Relaxed structures from a DFT study of the etch step *AuF2 + *F → AuF3(g) (the Au is an adatom, and takes F from the terrace) on Au(111) with 3.4 F per nm² on its terrace

They can include metastable forms and reference structures, such as a clean host or a free molecule. Learned potentials proposed many of the starting structures, and made any amorphous part.

A slab (Au65F6), relaxed in r2SCAN+rVV10 with the first 32 atoms held:
71
Lattice="11.5975 0 0 -5.7987 10.0437 0 0 0 22.5" pbc="T T F"
Au 0 1.674 6
Au 2.899 1.674 6
Au 5.799 1.674 6
Au 8.698 1.674 6
Au -1.45 4.185 6
Au 1.45 4.185 6
Au 4.349 4.185 6
Au 7.248 4.185 6
Au -2.899 6.696 6
Au 0 6.696 6
Au 2.899 6.696 6
Au 5.799 6.696 6
Au -4.349 9.207 6
Au -1.45 9.207 6
Au 1.45 9.207 6
Au 4.349 9.207 6
Au 1.45 0.837 8.367
Au 4.349 0.837 8.367
Au 7.248 0.837 8.367
Au 10.148 0.837 8.367
Au 0 3.348 8.367
Au 2.899 3.348 8.367
Au 5.799 3.348 8.367
Au 8.698 3.348 8.367
Au -1.45 5.859 8.367
Au 1.45 5.859 8.367
Au 4.349 5.859 8.367
Au 7.248 5.859 8.367
Au -2.899 8.37 8.367
Au 0 8.37 8.367
Au 2.899 8.37 8.367
Au 5.799 8.37 8.367
Au 0 0 10.695
Au 5.8 0 10.719
Au -1.449 2.523 10.724
Au 1.443 2.521 10.705
Au 4.343 2.509 10.696
Au 7.254 2.497 10.69
Au -2.893 5.025 10.724
Au 0.005 5.034 10.733
Au 2.897 5.021 10.736
Au 5.797 5.029 10.723
Au -1.451 7.539 10.713
Au 1.449 7.532 10.717
Au 4.362 7.543 10.728
Au 7.237 7.544 10.733
Au -2.904 10.034 10.723
Au 2.903 10.033 10.741
Au 5.771 1.656 13.03
Au 7.314 4.155 13.027
Au -0.041 6.748 12.96
Au -3.038 6.8 13.036
Au 3.036 6.799 13.028
Au 0.009 1.632 13.111
Au 2.897 1.683 13.115
Au 8.716 1.682 13.091
Au -1.417 4.042 13.085
Au 1.425 4.019 13.086
Au 4.266 4.143 13.062
Au 5.797 6.487 13.102
Au -4.332 9.314 13.1
Au -1.563 9.29 13.081
Au 1.554 9.279 13.079
Au 4.339 9.306 13.105
F -1.722 5.764 14.548
F 1.568 5.842 14.479
F 5.784 8.184 14.617
F 0.005 8.701 14.615
Au 6.517 2.923 15.393
F 4.821 3.929 15.389
F 8.201 1.917 15.47

A slab (Au65F6), relaxed in r2SCAN+rVV10 with the first 32 atoms held:
71
Lattice="11.5975 0 0 -5.7987 10.0437 0 0 0 22.5" pbc="T T F"
Au 0 1.674 6
Au 2.899 1.674 6
Au 5.799 1.674 6
Au 8.698 1.674 6
Au -1.45 4.185 6
Au 1.45 4.185 6
Au 4.349 4.185 6
Au 7.248 4.185 6
Au -2.899 6.696 6
Au 0 6.696 6
Au 2.899 6.696 6
Au 5.799 6.696 6
Au -4.349 9.207 6
Au -1.45 9.207 6
Au 1.45 9.207 6
Au 4.349 9.207 6
Au 1.45 0.837 8.367
Au 4.349 0.837 8.367
Au 7.248 0.837 8.367
Au 10.148 0.837 8.367
Au 0 3.348 8.367
Au 2.899 3.348 8.367
Au 5.799 3.348 8.367
Au 8.698 3.348 8.367
Au -1.45 5.859 8.367
Au 1.45 5.859 8.367
Au 4.349 5.859 8.367
Au 7.248 5.859 8.367
Au -2.899 8.37 8.367
Au 0 8.37 8.367
Au 2.899 8.37 8.367
Au 5.799 8.37 8.367
Au 2.895 0.001 10.707
Au 5.797 0.002 10.734
Au 11.586 0.004 10.721
Au -1.446 2.513 10.73
Au 1.442 2.509 10.736
Au 4.337 2.516 10.703
Au 7.255 2.511 10.693
Au -2.885 5.021 10.731
Au -0.009 5.011 10.731
Au 2.894 5.028 10.734
Au 5.792 5.027 10.693
Au -4.334 7.518 10.704
Au -1.451 7.523 10.74
Au 1.464 7.536 10.726
Au 4.352 7.54 10.697
Au 2.903 10.031 10.731
Au 8.725 1.609 13.044
Au 2.796 1.742 13.042
Au 5.808 1.758 13.003
Au -1.568 4.116 13.044
Au 7.227 4.248 13.044
Au 0.188 6.749 13.029
Au -1.512 9.051 13.048
Au -0.01 1.513 13.113
Au 4.373 4.189 13.087
Au 1.544 4.271 13.067
Au 3.004 6.645 13.096
Au -3.08 6.738 13.133
Au 5.771 6.699 13.106
Au -4.353 9.191 13.079
Au 4.426 9.168 13.101
Au 1.294 9.344 13.085
F -1.358 6.027 14.515
F 4.087 0.681 14.587
F 0.086 3.304 14.557
F 2.696 8.501 14.619
F 8.286 1.951 15.359
Au 6.582 2.943 15.402
F 4.888 3.94 15.474

A slab (Au65F6), relaxed in r2SCAN+rVV10 with the first 32 atoms held:
71
Lattice="11.5975 0 0 -5.7987 10.0437 0 0 0 22.5" pbc="T T F"
Au 0 1.674 6
Au 2.899 1.674 6
Au 5.799 1.674 6
Au 8.698 1.674 6
Au -1.45 4.185 6
Au 1.45 4.185 6
Au 4.349 4.185 6
Au 7.248 4.185 6
Au -2.899 6.696 6
Au 0 6.696 6
Au 2.899 6.696 6
Au 5.799 6.696 6
Au -4.349 9.207 6
Au -1.45 9.207 6
Au 1.45 9.207 6
Au 4.349 9.207 6
Au 1.45 0.837 8.367
Au 4.349 0.837 8.367
Au 7.248 0.837 8.367
Au 10.148 0.837 8.367
Au 0 3.348 8.367
Au 2.899 3.348 8.367
Au 5.799 3.348 8.367
Au 8.698 3.348 8.367
Au -1.45 5.859 8.367
Au 1.45 5.859 8.367
Au 4.349 5.859 8.367
Au 7.248 5.859 8.367
Au -2.899 8.37 8.367
Au 0 8.37 8.367
Au 2.899 8.37 8.367
Au 5.799 8.37 8.367
Au -1.45 2.515 10.732
Au 1.446 2.506 10.731
Au 4.337 2.507 10.698
Au 7.245 2.51 10.685
Au 0 5.002 10.699
Au 2.898 5.031 10.745
Au 5.792 5.022 10.714
Au 8.706 5.006 10.713
Au -1.454 7.546 10.71
Au 1.452 7.531 10.721
Au 4.349 7.535 10.728
Au 7.239 7.523 10.703
Au -2.891 10.041 10.733
Au -0.001 10.04 10.741
Au 2.892 10.039 10.728
Au 5.795 10.028 10.727
Au -0.037 1.477 13.045
Au 5.816 1.71 12.994
Au -0.028 6.63 13.042
Au -4.219 9.201 13.032
Au 8.714 1.713 13.056
Au 2.757 1.78 13.06
Au 4.324 4.143 13.082
Au 7.255 4.206 13.074
Au -1.557 4.255 13.103
Au 1.457 4.261 13.087
Au 2.93 6.622 13.081
Au 5.789 6.57 13.068
Au -2.957 6.666 13.097
Au -1.442 8.996 13.132
Au 4.153 9.227 13.056
Au 1.313 9.275 13.094
F 5.719 8.408 14.513
F 4.076 0.723 14.565
F -0.096 3.173 14.567
F 2.13 7.965 14.716
F 8.221 1.909 15.398
Au 6.513 2.893 15.407
F 4.813 3.883 15.44

A slab (Au65F6), relaxed in r2SCAN+rVV10 with the first 32 atoms held:
71
Lattice="11.5975 0 0 -5.7987 10.0437 0 0 0 25" pbc="T T F"
Au 0 1.674 6
Au 2.899 1.674 6
Au 5.799 1.674 6
Au 8.698 1.674 6
Au -1.45 4.185 6
Au 1.45 4.185 6
Au 4.349 4.185 6
Au 7.248 4.185 6
Au -2.899 6.696 6
Au 0 6.696 6
Au 2.899 6.696 6
Au 5.799 6.696 6
Au -4.349 9.207 6
Au -1.45 9.207 6
Au 1.45 9.207 6
Au 4.349 9.207 6
Au 1.45 0.837 8.367
Au 4.349 0.837 8.367
Au 7.248 0.837 8.367
Au 10.148 0.837 8.367
Au 0 3.348 8.367
Au 2.899 3.348 8.367
Au 5.799 3.348 8.367
Au 8.698 3.348 8.367
Au -1.45 5.859 8.367
Au 1.45 5.859 8.367
Au 4.349 5.859 8.367
Au 7.248 5.859 8.367
Au -2.899 8.37 8.367
Au 0 8.37 8.367
Au 2.899 8.37 8.367
Au 5.799 8.37 8.367
Au -0.001 0.004 10.694
Au 5.797 0 10.72
Au -1.455 2.525 10.722
Au 1.443 2.519 10.703
Au 4.343 2.507 10.696
Au 7.249 2.499 10.69
Au -2.894 5.028 10.725
Au 0.005 5.031 10.732
Au 2.897 5.024 10.735
Au 5.795 5.031 10.724
Au -1.451 7.539 10.712
Au 1.446 7.533 10.715
Au 4.365 7.547 10.727
Au 7.239 7.546 10.734
Au -2.904 10.034 10.724
Au 2.901 10.032 10.74
Au 5.768 1.655 13.034
Au 7.315 4.153 13.024
Au -0.04 6.747 12.96
Au -3.036 6.799 13.038
Au 3.039 6.802 13.022
Au 0.01 1.631 13.111
Au 2.896 1.682 13.115
Au 8.716 1.679 13.091
Au -1.417 4.041 13.089
Au 1.425 4.021 13.081
Au 4.266 4.145 13.062
Au 5.801 6.488 13.1
Au -4.335 9.31 13.099
Au -1.564 9.289 13.082
Au 1.549 9.281 13.077
Au 4.338 9.307 13.102
F 1.577 5.846 14.476
F -1.717 5.767 14.551
F 5.773 8.181 14.617
F 0.002 8.698 14.615
Au 6.518 2.928 15.392
F 4.826 3.939 15.385
F 8.197 1.918 15.472

A slab (Au64F3), relaxed in r2SCAN+rVV10 with the first 32 atoms held:
67
Lattice="11.5975 0 0 -5.7987 10.0437 0 0 0 25" pbc="T T F"
Au 0 1.674 6
Au 2.899 1.674 6
Au 5.799 1.674 6
Au 8.698 1.674 6
Au -1.45 4.185 6
Au 1.45 4.185 6
Au 4.349 4.185 6
Au 7.248 4.185 6
Au -2.899 6.696 6
Au 0 6.696 6
Au 2.899 6.696 6
Au 5.799 6.696 6
Au -4.349 9.207 6
Au -1.45 9.207 6
Au 1.45 9.207 6
Au 4.349 9.207 6
Au 1.45 0.837 8.367
Au 4.349 0.837 8.367
Au 7.248 0.837 8.367
Au 10.148 0.837 8.367
Au 0 3.348 8.367
Au 2.899 3.348 8.367
Au 5.799 3.348 8.367
Au 8.698 3.348 8.367
Au -1.45 5.859 8.367
Au 1.45 5.859 8.367
Au 4.349 5.859 8.367
Au 7.248 5.859 8.367
Au -2.899 8.37 8.367
Au 0 8.37 8.367
Au 2.899 8.37 8.367
Au 5.799 8.37 8.367
Au 5.793 0.014 10.693
Au 1.446 2.507 10.709
Au 4.346 2.5 10.698
Au 7.242 2.498 10.693
Au 10.144 2.513 10.715
Au -2.896 5.022 10.733
Au 2.887 5.02 10.731
Au 5.794 5.022 10.704
Au -1.453 7.536 10.713
Au 1.444 7.532 10.718
Au 4.36 7.536 10.74
Au 7.237 7.535 10.747
Au -2.916 10.041 10.704
Au 2.905 10.037 10.707
Au 5.793 10.02 10.719
Au -0.003 5.037 10.77
Au -3.025 6.777 13.049
Au 3.01 6.77 13.025
Au -0.058 6.853 13.033
Au -0.009 1.592 13.084
Au 2.955 1.662 13.14
Au 8.611 1.665 13.131
Au -1.451 3.993 13.061
Au 1.444 3.989 13.064
Au 4.318 4.103 13.086
Au 7.245 4.096 13.075
Au 5.795 6.449 13.107
Au -4.233 9.316 13.097
Au -1.431 9.277 13.105
Au 1.394 9.261 13.095
Au 4.198 9.324 13.104
Au 5.784 1.677 13.156
F 1.49 5.798 14.49
F 5.758 8.308 14.501
F -1.706 5.676 14.558

A slab (Au64F3), relaxed in r2SCAN+rVV10 with the first 32 atoms held:
67
Lattice="11.5975 0 0 -5.7987 10.0437 0 0 0 25" pbc="T T F"
Au 0 1.674 6
Au 2.899 1.674 6
Au 5.799 1.674 6
Au 8.698 1.674 6
Au -1.45 4.185 6
Au 1.45 4.185 6
Au 4.349 4.185 6
Au 7.248 4.185 6
Au -2.899 6.696 6
Au 0 6.696 6
Au 2.899 6.696 6
Au 5.799 6.696 6
Au -4.349 9.207 6
Au -1.45 9.207 6
Au 1.45 9.207 6
Au 4.349 9.207 6
Au 1.45 0.837 8.367
Au 4.349 0.837 8.367
Au 7.248 0.837 8.367
Au 10.148 0.837 8.367
Au 0 3.348 8.367
Au 2.899 3.348 8.367
Au 5.799 3.348 8.367
Au 8.698 3.348 8.367
Au -1.45 5.859 8.367
Au 1.45 5.859 8.367
Au 4.349 5.859 8.367
Au 7.248 5.859 8.367
Au -2.899 8.37 8.367
Au 0 8.37 8.367
Au 2.899 8.37 8.367
Au 5.799 8.37 8.367
Au -0.007 0.013 10.703
Au 2.898 0.001 10.711
Au -1.445 2.511 10.722
Au 1.432 2.517 10.729
Au 4.345 2.511 10.696
Au 7.243 2.513 10.71
Au -0.001 5.008 10.736
Au 2.894 5.019 10.71
Au 5.807 5.032 10.728
Au 8.682 5.026 10.738
Au -1.443 7.543 10.735
Au 1.444 7.541 10.72
Au 4.357 7.531 10.706
Au 7.239 7.526 10.719
Au -0.003 10.028 10.73
Au 2.889 10.035 10.704
Au 0.053 6.524 13.045
Au -2.786 6.834 13.044
Au 0.01 1.545 13.089
Au 5.758 1.637 13.091
Au 2.876 1.723 13.096
Au 8.729 1.656 13.088
Au 7.175 4.004 13.103
Au -1.639 4.227 13.052
Au 1.633 4.215 13.106
Au 4.39 4.178 13.089
Au 2.89 6.737 13.09
Au 5.667 6.756 13.092
Au -4.393 9.186 13.087
Au 4.344 9.212 13.13
Au 1.555 9.285 13.087
Au -1.585 9.358 13.108
F -0.08 3.422 14.537
F 7.303 5.886 14.532
F -0.041 8.3 14.529

A slab (Au64F3), relaxed in r2SCAN+rVV10 with the first 32 atoms held:
67
Lattice="11.5975 0 0 -5.7987 10.0437 0 0 0 25" pbc="T T F"
Au 0 1.674 6
Au 2.899 1.674 6
Au 5.799 1.674 6
Au 8.698 1.674 6
Au -1.45 4.185 6
Au 1.45 4.185 6
Au 4.349 4.185 6
Au 7.248 4.185 6
Au -2.899 6.696 6
Au 0 6.696 6
Au 2.899 6.696 6
Au 5.799 6.696 6
Au -4.349 9.207 6
Au -1.45 9.207 6
Au 1.45 9.207 6
Au 4.349 9.207 6
Au 1.45 0.837 8.367
Au 4.349 0.837 8.367
Au 7.248 0.837 8.367
Au 10.148 0.837 8.367
Au 0 3.348 8.367
Au 2.899 3.348 8.367
Au 5.799 3.348 8.367
Au 8.698 3.348 8.367
Au -1.45 5.859 8.367
Au 1.45 5.859 8.367
Au 4.349 5.859 8.367
Au 7.248 5.859 8.367
Au -2.899 8.37 8.367
Au 0 8.37 8.367
Au 2.899 8.37 8.367
Au 5.799 8.37 8.367
Au 0.009 0.007 10.708
Au 5.793 0.002 10.706
Au 8.689 0.007 10.723
Au 1.449 2.516 10.725
Au 4.357 2.515 10.72
Au 7.249 2.504 10.724
Au -2.891 5.029 10.71
Au 0 5.021 10.728
Au 2.906 5.028 10.729
Au 5.786 5.034 10.716
Au -1.458 7.54 10.693
Au 1.455 7.539 10.72
Au 4.349 7.519 10.721
Au 7.236 7.529 10.713
Au -2.901 10.038 10.696
Au -1.431 2.525 10.754
Au 8.85 1.762 13.041
Au 7.21 4.201 13.048
Au 1.573 4.256 13.033
Au 4.34 9.182 13.045
Au 0.069 1.496 13.096
Au 2.886 1.631 13.094
Au 5.726 1.653 13.083
Au 4.385 4.061 13.087
Au -1.59 4.343 13.104
Au -0.059 6.72 13.088
Au -2.888 6.772 13.139
Au 2.779 6.806 13.092
Au 5.925 6.772 13.092
Au -4.288 9.193 13.142
Au -1.462 9.211 13.118
Au 1.385 9.182 13.074
F 0.006 3.383 14.509
F 7.45 1.018 14.638
F 4.328 5.907 14.573

A slab (Au65F6), relaxed in r2SCAN+rVV10 with the first 32 atoms held:
71
Lattice="11.5975 0 0 -5.7987 10.0437 0 0 0 25" pbc="T T F"
Au 0 1.674 6
Au 2.899 1.674 6
Au 5.799 1.674 6
Au 8.698 1.674 6
Au -1.45 4.185 6
Au 1.45 4.185 6
Au 4.349 4.185 6
Au 7.248 4.185 6
Au -2.899 6.696 6
Au 0 6.696 6
Au 2.899 6.696 6
Au 5.799 6.696 6
Au -4.349 9.207 6
Au -1.45 9.207 6
Au 1.45 9.207 6
Au 4.349 9.207 6
Au 1.45 0.837 8.367
Au 4.349 0.837 8.367
Au 7.248 0.837 8.367
Au 10.148 0.837 8.367
Au 0 3.348 8.367
Au 2.899 3.348 8.367
Au 5.799 3.348 8.367
Au 8.698 3.348 8.367
Au -1.45 5.859 8.367
Au 1.45 5.859 8.367
Au 4.349 5.859 8.367
Au 7.248 5.859 8.367
Au -2.899 8.37 8.367
Au 0 8.37 8.367
Au 2.899 8.37 8.367
Au 5.799 8.37 8.367
Au 5.816 0.006 10.731
Au 11.581 0.007 10.733
Au 1.438 2.52 10.718
Au 4.365 2.509 10.723
Au 7.257 2.498 10.719
Au 10.142 2.499 10.715
Au -2.907 5.033 10.705
Au 0.005 5.02 10.698
Au 2.906 5.003 10.683
Au 5.79 5.014 10.701
Au -4.343 7.538 10.721
Au -1.455 7.531 10.742
Au 1.454 7.523 10.715
Au 4.338 7.521 10.724
Au -2.901 10.04 10.707
Au 8.704 0.008 10.756
Au 8.694 1.818 13.033
Au -4.48 9.281 13.021
Au -1.326 9.299 13.026
Au 2.906 1.667 13.075
Au 0.131 1.816 13.108
Au 5.688 1.793 13.126
Au -1.436 4.187 13.068
Au 1.478 4.202 13.095
Au 4.374 4.199 13.107
Au 7.216 4.185 13.098
Au -2.929 6.544 13.101
Au 2.929 6.585 13.11
Au 5.854 6.644 13.09
Au -0.108 6.67 13.066
Au 1.487 8.989 13.051
Au 4.318 8.978 13.079
F 7.173 0.667 14.501
F 10.244 0.703 14.481
F -2.906 8.457 14.493
Au 2.174 5.424 15.435
F 0.504 6.44 15.374
F 3.835 4.414 15.514
F 2.05 5.353 17.389

A slab (Au65F6), relaxed in r2SCAN+rVV10 with the first 32 atoms held:
71
Lattice="11.5975 0 0 -5.7987 10.0437 0 0 0 25" pbc="T T F"
Au 0 1.674 6
Au 2.899 1.674 6
Au 5.799 1.674 6
Au 8.698 1.674 6
Au -1.45 4.185 6
Au 1.45 4.185 6
Au 4.349 4.185 6
Au 7.248 4.185 6
Au -2.899 6.696 6
Au 0 6.696 6
Au 2.899 6.696 6
Au 5.799 6.696 6
Au -4.349 9.207 6
Au -1.45 9.207 6
Au 1.45 9.207 6
Au 4.349 9.207 6
Au 1.45 0.837 8.367
Au 4.349 0.837 8.367
Au 7.248 0.837 8.367
Au 10.148 0.837 8.367
Au 0 3.348 8.367
Au 2.899 3.348 8.367
Au 5.799 3.348 8.367
Au 8.698 3.348 8.367
Au -1.45 5.859 8.367
Au 1.45 5.859 8.367
Au 4.349 5.859 8.367
Au 7.248 5.859 8.367
Au -2.899 8.37 8.367
Au 0 8.37 8.367
Au 2.899 8.37 8.367
Au 5.799 8.37 8.367
Au 8.689 0 10.746
Au 11.589 -0.001 10.702
Au 1.44 2.53 10.698
Au 4.354 2.504 10.723
Au 7.24 2.48 10.716
Au 10.121 2.504 10.7
Au -0.006 5.017 10.705
Au 2.9 5.008 10.687
Au 5.797 5.026 10.726
Au 8.688 5.016 10.704
Au -1.463 7.525 10.739
Au 1.449 7.529 10.707
Au -2.909 10.034 10.709
Au 0.004 10.042 10.733
Au -4.355 7.546 10.756
Au 4.34 7.528 10.75
Au -4.47 9.348 13.025
Au -1.356 9.298 13.032
Au -0.002 1.738 13.09
Au 2.836 1.686 13.085
Au 5.659 1.765 13.116
Au 8.796 1.762 13.105
Au 4.291 4.142 13.09
Au 7.236 4.08 13.087
Au -1.429 4.155 13.117
Au 1.418 4.159 13.105
Au -2.944 6.476 13.075
Au 5.818 6.51 13.067
Au 2.905 6.617 13.058
Au -0.124 6.654 13.061
Au 1.435 8.981 13.078
Au 4.221 9.294 13.061
F -2.941 8.334 14.434
F 7.202 0.744 14.508
F 5.378 8.088 14.584
Au 2.229 5.55 15.4
F 0.518 6.5 15.357
F 3.933 4.607 15.466
F 1.95 5.173 17.307
